Relaxed structures: C2/c Pd5B2(100) on R-3m GeSb2Te4(0001)

4 cells of Pd5B2(100) on 7 of GeSb2Te4(0001), with [02-1] along [41-50]; the film is strained by +2.9% and −1.7% in the plane and −0.1% along its normal. The learned potential PET-MAD placed the film on the substrate, for up to three pairs of terminations. DFT then relaxed up to 6 Å on each side of the interface, with the rest of the substrate held and the rest of the film rigid, and the same atoms of each slab alone.

The strained slab of C2/c Pd5B2(100) alone (32 B and 80 Pd atoms), relaxed in r2SCAN+rVV10:
112
Lattice="-2.1299 11.0674 0 -8.5197 -7.3783 0 0 0 25.6" pbc="T T F"
Pd -5.928 -4.343 7.155
Pd -8.248 -2.431 7.155
Pd -4.331 0.267 7.155
Pd -1.326 0.335 7.154
Pd -9.656 2.111 7.155
Pd -6.651 2.178 7.154
Pd -2.733 4.879 7.155
Pd -5.053 6.791 7.154
B -6.189 -2.346 7.566
B -2.767 -1.072 7.568
B -8.092 0.772 7.568
B -4.592 2.265 7.565
B -1.169 3.54 7.568
B -9.917 4.109 7.566
B -6.494 5.385 7.568
B -2.994 6.877 7.566
Pd -8.285 -5.116 8.389
Pd -4.298 -2.213 8.39
Pd -6.688 -0.504 8.39
Pd -9.623 -0.368 8.391
Pd -2.7 2.399 8.39
Pd -5.091 4.107 8.388
Pd -8.025 4.243 8.389
Pd -3.493 8.719 8.39
Pd -6.707 -3.09 9.552
Pd -2.712 -0.169 9.554
Pd -5.11 1.522 9.552
Pd -8.037 1.676 9.554
Pd -10.434 3.366 9.552
Pd -1.114 4.442 9.555
Pd -3.513 6.133 9.552
Pd -6.439 6.287 9.554
Pd -6.794 -5.588 10.936
B -8.306 -4 10.866
B -5.003 -3.072 10.859
Pd -5.196 -0.977 10.937
Pd -8.158 -0.915 10.94
B -6.708 0.612 10.865
B -3.406 1.539 10.859
Pd -1.235 1.851 10.939
B -8.731 3.384 10.86
Pd -3.599 3.634 10.937
Pd -6.56 3.696 10.939
B -5.111 5.223 10.866
B -1.809 6.15 10.858
Pd -2.002 8.246 10.937
Pd -4.963 8.307 10.94
B -3.514 9.834 10.865
Pd -6.814 -3.107 12.215
Pd -2.79 -0.081 12.218
Pd -5.216 1.505 12.215
Pd -8.114 1.763 12.218
Pd -10.541 3.349 12.215
Pd -1.192 4.53 12.218
Pd -3.619 6.116 12.215
Pd -6.517 6.375 12.218
Pd -8.316 -5.062 13.433
Pd -4.344 -2.212 13.434
Pd -6.719 -0.451 13.433
Pd -9.668 -0.367 13.434
Pd -2.746 2.399 13.434
Pd -8.071 4.244 13.434
Pd -5.122 4.161 13.433
Pd -3.524 8.772 13.433
B -6.173 -4.727 13.689
B -8.197 -1.959 13.677
B -4.575 -0.116 13.689
B -1.275 0.808 13.677
B -9.9 1.729 13.689
B -6.6 2.652 13.677
B -2.978 4.496 13.689
B -5.003 7.264 13.677
Pd -6.897 -3.108 14.91
Pd -2.84 -0.008 14.912
Pd -5.3 1.503 14.91
Pd -8.164 1.836 14.912
Pd -1.242 4.603 14.912
Pd -3.703 6.114 14.91
Pd -6.567 6.448 14.912
Pd -2.105 10.726 14.91
Pd -6.827 -5.731 15.817
Pd -5.23 -1.119 15.817
Pd -8.087 -0.756 15.82
Pd -1.165 2.01 15.82
Pd -3.632 3.492 15.817
Pd -6.489 3.855 15.82
Pd -2.035 8.104 15.817
Pd -4.892 8.466 15.82
B -8.438 -6.445 17.191
B -6.84 -1.833 17.191
B -3.587 -1.051 17.195
B -8.912 0.794 17.195
B -5.243 2.778 17.191
B -1.99 3.561 17.195
B -7.314 5.405 17.195
B -3.646 7.39 17.191
Pd -5.378 -3.563 17.338
Pd -8.29 -3.362 17.34
Pd -1.367 -0.596 17.34
Pd -3.781 1.049 17.338
Pd -6.692 1.249 17.34
Pd -9.106 2.893 17.338
Pd -2.183 5.66 17.338
Pd -5.095 5.86 17.34
Pd -6.995 -5.624 18.464
Pd -5.397 -1.012 18.464
Pd -8.284 -0.745 18.466
Pd -1.362 2.021 18.466
Pd -3.8 3.599 18.464
Pd -6.686 3.866 18.466
Pd -2.202 8.21 18.464
Pd -5.089 8.477 18.466
